Relaxed structures: amorphous SiO2/HfO2 with an oxide layer of 75% Nd and 25% V

Each slab has the added oxide between SiO2 below and HfO2 above. Learned potentials melted, quenched and relaxed it. DFT then relaxed only its middle, for up to 12 steps.

A slab (Hf24Nd6O110Si24V2), relaxed in r2SCAN:
166
Lattice="10.5 0 0 0 10.5 0 0 0 29" pbc="T T F"
O 8.124 0.929 5.091
O 7.974 6.078 5.235
O 9.106 3.44 5.291
O 7.489 8.835 5.308
O 5.513 0.102 5.404
O 0.269 1.223 5.363
Si 9.298 1.867 5.729
Si 7.098 10.354 5.752
O 2.879 0.58 5.903
O 4.642 2.486 5.995
Si 8.251 4.642 6.013
O 5.643 7.14 6.028
Si 7.268 7.373 5.988
O 6.774 4.021 6.213
O 4.247 4.987 6.25
O 1.047 9.253 6.167
Si 1.318 0.357 6.283
Si 4.408 0.924 6.287
O 2.831 7.26 6.347
Si 5.257 3.793 6.682
Si 4.265 6.544 6.67
Si 1.547 7.996 7.074
O 9.171 1.807 7.349
O 7.22 0.104 7.364
O 9.016 5.047 7.402
O 0.276 7.023 7.356
O 8.074 7.434 7.422
O 1.049 0.831 7.82
O 4.71 0.629 7.877
Si 9.333 6.546 7.976
O 5.75 8.758 8.181
O 5.366 3.629 8.294
O 4.401 6.579 8.292
Si 6.03 10.327 8.418
Si 10.263 1.562 8.501
O 2.059 8.61 8.481
O 2.837 3.448 8.854
Si 5.009 7.749 9.205
O 0.236 2.858 9.369
O 9.555 0.497 9.514
O 9.555 6.764 9.545
Si 4.391 3.556 9.566
O 6.303 0.1 9.962
Si 1.681 3.289 10.047
Si 2.337 8.758 10.029
O 3.921 8.552 10.109
O 6.024 7.207 10.296
O 7.742 4.468 10.546
O 4.917 4.79 10.516
O 4.557 2.321 10.631
O 1.958 10.194 10.616
O 1.411 7.663 10.791
O 1.523 4.673 10.861
Si 10.295 7.351 10.856
Si 9.478 10.4 11.017
O 9.601 8.814 11.116
O 2.009 2.182 11.184
Si 6.379 4.786 11.306
Si 6.589 10.369 11.54
O 8.101 0.483 11.675
Si 1.636 0.74 11.821
O 10.481 0.818 11.894
Nd 8.831 2.99 11.863
O 10.197 6.184 11.944
Si 5.824 7.453 11.923
O 6.64 8.873 12.056
Si 5.036 2.319 12.221
O 6.292 3.391 12.246
Si 0.889 5.094 12.336
O 5.638 0.798 12.448
O 6.508 6.034 12.362
O 4.428 7.644 12.622
O 0.067 3.874 12.987
O 2.127 0.237 13.233
O 4.1 2.641 13.456
O 1.877 5.692 13.456
O 0.264 7.996 13.834
Nd 2.626 8.127 13.848
O 8.153 2.589 13.98
O 7.967 8.331 14.338
O 8.304 5.201 14.891
V 9.582 8.584 14.9
O 5.57 5.769 15.146
V 8.063 3.564 15.312
Nd 4.339 4.002 15.305
O 9.973 10.203 15.27
Nd 0.425 5.612 15.432
Nd 1.451 0.838 15.537
O 3.138 9.721 15.513
Hf 7.04 6.931 15.576
Nd 5.386 0.059 15.924
O 2.174 7.095 15.889
O 6.495 3.021 16.005
O 5.717 8.357 16.043
O 9.619 3.273 16.066
O 9.625 7.406 16.15
O 2.291 3.069 16.178
Hf 2.664 8.418 17.33
O 4.77 1.665 17.481
O 1.384 10.071 17.511
O 7.29 6.96 17.567
O 7.052 10.005 17.627
O 7.776 4.464 17.822
O 0.683 4.795 17.792
O 4.306 4.229 17.87
O 4.304 9.662 17.862
Hf 9.517 3.396 18.131
O 4.162 7.121 18.07
Hf 6.178 3.026 18.207
Hf 2.332 3.371 18.159
Hf 5.893 8.314 18.208
O 8.111 1.987 18.318
O 0.541 2.106 18.329
O 1.613 7.493 18.739
Hf 0.991 0.344 19.311
Hf 7.686 0.323 19.332
Hf 7.765 5.909 19.335
Hf 4.322 0.556 19.352
O 2.736 1.82 19.359
Hf 4.418 5.672 19.392
Hf 0.589 6.078 19.463
O 9.378 7.002 19.472
O 6.036 1.679 19.695
O 9.589 10.167 19.746
O 6.046 4.41 19.801
O 2.519 4.759 19.777
O 6.054 6.942 19.765
O 9.513 4.42 19.874
O 6.011 9.624 19.896
O 2.628 9.806 19.917
O 0.797 0.425 21.518
O 4.296 0.432 21.514
O 7.797 0.432 21.516
O 0.8 5.675 21.521
O 4.297 5.683 21.519
O 7.796 5.685 21.522
O 0.799 3.149 21.712
O 4.298 3.157 21.715
O 7.801 3.159 21.71
O 0.797 8.399 21.703
O 4.298 8.406 21.717
O 7.796 8.406 21.715
Hf 2.547 4.271 22.004
Hf 6.049 4.275 22
Hf 9.551 4.273 22.003
Hf 2.546 9.519 21.996
Hf 6.047 9.523 22.002
Hf 9.548 9.521 21.997
Hf 0.797 1.682 23.103
Hf 4.296 1.684 23.1
Hf 7.798 1.688 23.099
Hf 0.797 6.936 23.101
Hf 4.297 6.934 23.105
Hf 7.797 6.938 23.106
O 2.546 0.389 23.468
O 6.044 0.394 23.471
O 9.546 0.392 23.47
O 2.545 2.831 23.532
O 6.05 2.835 23.524
O 9.548 2.834 23.529
O 2.55 5.642 23.476
O 6.045 5.644 23.474
O 9.548 5.644 23.474
O 2.542 8.084 23.527
O 6.048 8.086 23.534
O 9.551 8.086 23.526

A slab (Hf24Nd6O110Si24V2), relaxed in r2SCAN:
166
Lattice="10.5 0 0 0 10.5 0 0 0 30" pbc="T T F"
O 7.371 4.934 5.524
O 4.651 5.591 5.496
O 2.756 3.813 5.732
O 6.246 7.569 5.711
O 1.428 1.684 5.771
O 9.384 2.866 5.766
O 9.777 0.232 6.036
Si 6.162 5.963 6.013
O 4.251 1.66 6.198
Si 10.389 1.69 6.34
Si 3.29 5.213 6.315
O 2.093 6.323 6.327
O 6.211 10.37 6.337
Si 2.782 2.344 6.42
O 6.855 2.518 6.376
Si 8.045 3.649 6.352
O 8.3 8.687 6.484
O 0.492 8.458 6.674
Si 6.706 8.83 6.657
Si 5.757 1.38 6.811
Si 9.676 9.382 6.919
Si 1.117 7.121 7.366
O 6.214 5.723 7.619
O 8.59 4.231 7.792
O 3.717 4.89 7.845
O 10.267 6.33 7.851
O 10.495 1.789 7.971
O 2.528 2.356 8.039
O 6.161 8.542 8.153
O 5.701 1.542 8.424
O 9.468 9.701 8.49
Si 9.78 4.975 8.618
O 2.06 7.514 8.637
O 0.676 4.146 8.656
Si 5.046 5.304 8.65
Si 1.121 2.605 8.813
O 3.876 9.167 9.322
O 5.364 3.942 9.394
O 4.813 6.649 9.543
Si 5.26 8.261 9.466
Si 2.399 8.664 9.712
Si 5.584 2.408 9.798
O 1.181 9.724 9.83
Si 10.045 9.626 10.01
O 9.343 5.267 10.108
O 1.35 2.182 10.334
O 4.382 1.762 10.692
O 9.462 0.402 10.828
O 6.751 2.564 10.947
O 9.716 8.238 10.854
O 5.953 8.537 10.861
O 2.536 8.056 11.239
O 9.179 3.068 11.396
Si 9.792 4.571 11.496
O 0.859 4.258 11.846
O 5.943 5.002 11.762
Si 1.381 2.704 11.87
Si 9.408 1.547 11.972
Si 6.461 3.583 12.247
Si 4.21 1.837 12.3
Si 9.497 7.461 12.302
O 9.344 5.815 12.439
Nd 5.737 7.041 12.494
O 2.795 2.545 12.575
O 0.381 1.702 12.672
V 2.187 7.777 12.909
O 4.302 0.378 12.972
O 8.149 7.986 13
O 8.35 1.172 13.117
O 5.304 2.74 13.086
O 0.435 7.678 13.107
O 3.195 6.559 13.248
O 7.59 3.871 13.364
O 2.754 9.081 13.923
O 5.386 8.755 14.213
Si 4.206 9.846 14.195
O 2.198 4.301 14.728
Si 8.465 1.263 14.754
O 6.434 6.093 14.88
Hf 8.077 4.689 15.08
Nd 7.603 8.611 15.097
O 9.427 0.027 15.227
O 7.012 0.739 15.312
O 8.947 2.705 15.337
O 9.088 6.4 15.462
O 4.02 0.019 15.664
V 2.306 4.57 16.265
O 3.352 6.2 16.349
Nd 5.382 1.752 16.428
O 0.983 8.573 16.546
O 6.899 4.155 16.627
Hf 5.333 5.821 16.551
Nd 0.402 0.701 16.846
O 0.762 5.411 16.813
O 4 3.813 16.857
O 1.368 2.984 16.989
Hf 10.209 7.172 16.991
O 8.561 8.39 17.197
Nd 3.226 8.653 17.161
O 5.562 7.622 17.352
O 2.264 0.111 18.148
O 5.993 0.061 18.242
O 9.053 5.374 18.324
O 9.146 2.825 18.405
Hf 0.313 4 18.418
O 9.227 0.202 18.452
O 5.726 2.663 18.555
O 5.642 5.234 18.578
Hf 7.666 9.481 18.618
O 2.245 4.813 18.738
Hf 7.437 3.9 18.796
Hf 4.057 3.942 18.975
O 0.314 7.237 19.113
O 3.266 7.664 19.285
O 0.746 2.307 19.637
O 7.705 7.818 19.764
Nd 5.453 7.079 19.929
Hf 2.226 0.808 20
Hf 5.698 1.146 20.017
Hf 9.375 1.411 20.044
O 3.736 2.282 19.981
Hf 2.028 6.346 20.031
Hf 9.13 6.431 20.065
O 7.49 2.386 20.226
O 0.302 5.077 20.492
O 7.556 5.129 20.469
O 4.049 10.336 20.536
O 7.404 10.372 20.49
O 3.888 5.279 20.552
O 0.428 10.464 20.587
O 2.188 1.084 22.17
O 5.683 1.083 22.164
O 9.191 1.086 22.162
O 2.188 6.333 22.166
O 5.686 6.334 22.166
O 9.189 6.337 22.164
O 2.186 3.811 22.36
O 5.683 3.812 22.355
O 9.185 3.814 22.357
O 2.189 9.059 22.358
O 5.684 9.062 22.362
O 9.188 9.066 22.358
Hf 0.435 4.931 22.65
Hf 7.435 4.931 22.65
Hf 7.436 10.179 22.649
Hf 3.935 4.931 22.651
Hf 0.439 10.182 22.651
Hf 3.936 10.18 22.655
Hf 5.684 2.345 23.745
Hf 9.186 2.345 23.745
Hf 2.186 7.595 23.749
Hf 9.187 7.598 23.746
Hf 2.186 2.346 23.752
Hf 5.686 7.595 23.75
O 0.436 1.056 24.122
O 3.937 1.057 24.124
O 7.437 1.056 24.115
O 0.437 6.308 24.118
O 3.936 6.306 24.122
O 7.437 6.306 24.118
O 0.433 3.497 24.175
O 3.936 3.498 24.177
O 7.433 3.495 24.171
O 0.437 8.749 24.176
O 3.935 8.747 24.182
O 7.436 8.747 24.175

A slab (Hf24Nd6O110Si24V2), relaxed in r2SCAN:
166
Lattice="10.5 0 0 0 10.5 0 0 0 30" pbc="T T F"
O 0.847 8.879 5.322
O 0.932 1.259 5.537
O 0.265 6.257 5.649
O 2.784 7.264 5.664
Si 1.23 7.497 6.092
O 1.045 3.868 6.242
Si 0.783 10.255 6.173
O 8.918 4.305 6.311
O 5.348 8.243 6.274
O 4.71 5.647 6.402
Si 4.135 7.156 6.521
Si 10.377 4.962 6.555
Si 1.398 2.364 6.666
O 9.794 10.191 6.769
O 8.168 1.87 6.892
O 2.973 2.084 6.968
O 4.761 0.127 7.058
O 6.418 3.913 7.089
O 2.071 10.156 7.191
Si 7.937 3.423 7.266
Si 5.804 9.42 7.342
O 7.31 9.97 7.274
Si 8.584 0.428 7.516
Si 3.33 0.616 7.597
Si 5.347 4.935 7.717
O 1.03 7.616 7.721
O 0.608 2.029 8.047
O 10.328 5.417 8.118
O 3.703 7.353 8.08
O 4.253 4.157 8.626
O 5.888 6.121 8.739
O 8.192 3.64 8.839
O 5.713 8.797 8.846
Si 0.256 6.779 8.886
O 9.165 0.664 9.038
Si 4.938 7.411 9.136
O 3.46 0.611 9.205
Si 10.447 1.573 9.454
O 9.581 7.597 9.668
O 1.288 6.265 10.054
Si 4.046 3.669 10.152
O 1.032 0.741 10.296
Si 8.776 3.842 10.305
O 2.729 2.765 10.377
O 10.038 2.845 10.38
Si 2.603 1.126 10.471
O 5.324 2.711 10.523
O 9.037 5.362 10.695
O 4.618 7.381 10.709
Si 9.144 6.917 11.102
O 4.021 4.908 11.169
O 7.687 3.459 11.429
Si 1.281 6.146 11.681
O 7.79 7.534 11.729
O 3.184 0.484 11.796
Si 6.352 2.679 11.751
Si 4.12 6.372 11.887
O 6.706 1.066 12.013
O 1.314 4.591 12.207
O 10.405 6.924 12.155
O 2.604 6.857 12.26
O 5.675 3.092 13.149
Si 7.316 8.362 13.064
O 8.362 9.666 13.077
Si 7.781 0.652 13.194
O 8.972 1.744 13.178
O 5.003 6.266 13.214
O 5.884 9.159 13.286
Nd 4.542 0.885 13.373
Si 1.689 3.926 13.652
O 2.749 2.72 13.87
O 0.272 3.282 14.229
Si 9.251 2.828 14.333
O 7.452 7.438 14.394
O 8.414 4.183 14.544
O 6.951 0.961 14.591
Nd 6.151 4.938 14.627
O 1.842 5.183 14.681
Nd 5.941 8.728 15.618
O 3.398 8.315 15.75
O 4.139 0.268 15.757
O 9.048 1.975 15.776
O 4.333 4.181 15.854
Nd 10.322 5.193 15.966
Nd 3.05 2.414 16.23
V 7.433 1.578 16.312
Nd 3.197 6.022 16.382
O 6.508 2.95 16.466
O 5.667 6.769 16.677
O 1.706 10.461 16.727
O 1.198 3.612 16.832
O 0.972 6.881 16.784
V 3.191 9.62 16.768
O 6.87 10.485 16.818
O 4.563 9.388 18.081
O 7.589 1.747 18.339
O 7.497 5.108 18.338
O 2.269 8.71 18.391
O 2.319 1.808 18.492
O 5 1.77 18.515
O 10.189 5.202 18.48
O 2.272 5.343 18.533
O 10.309 1.723 18.587
O 4.931 5.085 18.601
Hf 6.293 6.72 18.64
O 7.129 8.626 18.589
O 10.173 8.809 18.621
Hf 0.976 0.016 18.818
Hf 6.292 0.033 18.811
Hf 1.05 3.493 18.834
Hf 6.266 3.451 18.797
Hf 0.95 7.047 18.782
Hf 8.928 1.718 20.046
Hf 8.86 5.177 20.022
Hf 8.75 8.659 20.045
Hf 3.599 8.784 20.015
Hf 3.644 1.773 20.056
Hf 3.579 5.294 20.084
O 7.75 0 20.223
O 7.705 3.427 20.24
O 7.721 6.85 20.207
O 2.45 10.494 20.236
O 2.509 3.528 20.305
O 2.454 7.085 20.303
O 4.995 7.115 20.263
O 10.254 0.024 20.522
O 5.043 3.434 20.506
O 10.237 3.495 20.498
O 10.2 6.949 20.479
O 5.007 10.445 20.479
O 3.859 1.745 22.157
O 9.106 1.743 22.154
O 3.854 5.237 22.159
O 9.104 5.237 22.161
O 3.857 8.736 22.16
O 9.106 8.734 22.159
O 6.383 1.738 22.349
O 1.132 1.74 22.354
O 1.129 5.239 22.363
O 6.381 5.237 22.356
O 1.132 8.736 22.357
O 6.382 8.737 22.354
Hf 0.017 3.488 22.646
Hf 5.266 3.487 22.642
Hf 0.017 6.988 22.649
Hf 5.267 6.986 22.643
Hf 0.02 10.488 22.641
Hf 5.27 10.489 22.643
Hf 2.604 1.739 23.741
Hf 7.854 1.739 23.738
Hf 2.603 5.237 23.746
Hf 7.852 5.237 23.744
Hf 2.603 8.736 23.744
Hf 7.852 8.736 23.742
O 3.895 3.487 24.116
O 9.146 3.487 24.118
O 3.894 6.987 24.114
O 9.144 6.988 24.119
O 3.897 10.49 24.113
O 9.146 10.491 24.108
O 1.454 3.486 24.173
O 6.704 3.487 24.167
O 1.454 6.99 24.177
O 6.704 6.988 24.17
O 1.457 10.489 24.167
O 6.707 10.49 24.167
